Relaxed crystal structures

CaCu2SiS4 (Pmn21), relaxed in r2SCAN:
{"group": "Pmn2_1", "cell": {"a": 8.293, "b": 6.254, "c": 6.125}, "sites": [["Cu", "4b", 0.2477, 0.1893, 0], ["Ca", "2a", 0, 0.3059, 0.526], ["Si", "2a", 0, 0.6928, -0.0042], ["S", "2a", 0, 0.3571, 0.0669], ["S", "2a", 0, 0.7333, 0.6489], ["S", "4b", 0.2049, 0.8449, 0.1319]]}

CaCu2SiS4 (Pc), relaxed in r2SCAN:
{"group": "Pn", "cell": {"a": 7.465, "b": 6.835, "c": 6.309, "beta": 91.29}, "sites": [["Ca", "2a", 0.25, 0.1716, 0], ["Cu", "2a", 0.7681, 0.1886, 0.0029], ["Cu", "2a", 0.5194, 0.6557, 0.0127], ["Si", "2a", 0.0143, 0.6707, 0.006], ["S", "2a", 0.9851, 0.3911, 0.1497], ["S", "2a", 0.0384, 0.6488, 0.6706], ["S", "2a", 0.2551, 0.7961, 0.138], ["S", "2a", 0.78, 0.8488, 0.0679]]}

Cu2ScAlS4 (I-4), relaxed in r2SCAN:
{"group": "I-4", "cell": {"a": 5.341, "c": 10.993}, "sites": [["Cu", "2a", 0, 0, 0], ["Cu", "2c", 0, 0.5, 0.25], ["Sc", "2d", 0, 0.5, 0.75], ["Al", "2b", 0, 0, 0.5], ["S", "8g", 0.243, 0.2665, 0.118]]}

Cu2BeSiSe4 (Pc), relaxed in r2SCAN:
{"group": "Pn", "cell": {"a": 7.671, "b": 6.523, "c": 6.295, "beta": 90.1}, "sites": [["Be", "2a", 0.25, 0.1779, 0], ["Cu", "2a", 0.7521, 0.1638, -0.0075], ["Cu", "2a", 0.5015, 0.6579, -0.0057], ["Si", "2a", 0.0022, 0.6754, 0], ["Se", "2a", 0.0112, 0.34, 0.114], ["Se", "2a", 0.9916, 0.6848, 0.633], ["Se", "2a", 0.2469, 0.8494, 0.1131], ["Se", "2a", 0.757, 0.8231, 0.1402]]}

Cu2ZnSiSe4 (Pc), relaxed in r2SCAN:
{"group": "Pn", "cell": {"a": 7.799, "b": 6.729, "c": 6.447, "beta": 89.97}, "sites": [["Zn", "2a", 0.25, 0.1756, 0], ["Cu", "2a", 0.7553, 0.1706, -0.0054], ["Cu", "2a", 0.5038, 0.6539, 0.0014], ["Si", "2a", 0.0029, 0.673, 0.0038], ["Se", "2a", 0.9977, 0.3526, 0.1278], ["Se", "2a", 0.0078, 0.6753, 0.6463], ["Se", "2a", 0.2473, 0.8283, 0.1236], ["Se", "2a", 0.7589, 0.8317, 0.1179]]}

Cu2BeSiSe4 (Pmn21), relaxed in r2SCAN:
{"group": "Pmn2_1", "cell": {"a": 7.46, "b": 6.694, "c": 6.313}, "sites": [["Cu", "4b", 0.2493, 0.1715, 0], ["Be", "2a", 0, 0.3465, 0.5142], ["Si", "2a", 0, 0.6577, 0.012], ["Se", "2a", 0, 0.3447, 0.1556], ["Se", "2a", 0, 0.6529, 0.6464], ["Se", "4b", 0.2534, 0.8297, 0.1234]]}
